Relaxed surfaces of CeSiO4 (I41/amd)

Miller indices refer to the conventional cell with roughly a = 7.0 Å, c = 6.2 Å. A slab's termination, or an adsorbate's site, needn't be the most stable one. Unless it was free, the lattice is the bulk crystal's, which may come from another functional.

A (100) slab with H added as an adsorbate (Ce6HO24Si6, net moment 1 μB), relaxed in r2SCAN with the first 12 atoms held:
37
Lattice="6.2339 0 0 0 6.9953 0 0 0 25.0765" pbc="T T F"
O 0.383 1.756 6.633
O 5.838 5.244 6.633
O 4.354 0.518 7.679
Si 5.43 1.752 7.735
O 4.353 2.984 7.682
O 1.869 4.015 7.681
Si 0.791 5.247 7.735
O 1.867 6.481 7.681
Ce 2.211 1.749 7.82
Ce 4.01 5.249 7.822
O 0.164 1.752 9.078
O 6.058 5.247 9.079
O 2.805 1.761 10.041
O 3.403 5.235 10.021
O 4.908 0.493 11.277
Ce 0.722 1.748 11.308
Si 3.859 1.745 11.295
O 4.902 3.004 11.328
O 1.314 3.992 11.324
Si 2.354 5.25 11.276
Ce 5.492 5.253 11.268
O 1.307 6.501 11.286
O 3.4 5.287 12.536
O 2.829 1.707 12.569
O 0.181 1.673 13.569
O 6.01 5.297 13.615
O 1.92 3.976 14.726
Ce 3.952 5.234 14.693
Ce 2.26 1.721 14.762
Si 0.856 5.188 14.816
Si 5.468 1.738 14.923
O 4.371 2.96 14.945
O 1.847 6.451 15.001
O 4.445 0.462 15.074
O 0.399 1.926 16.037
O 6.107 4.929 16.146
H 6.199 4.004 16.446
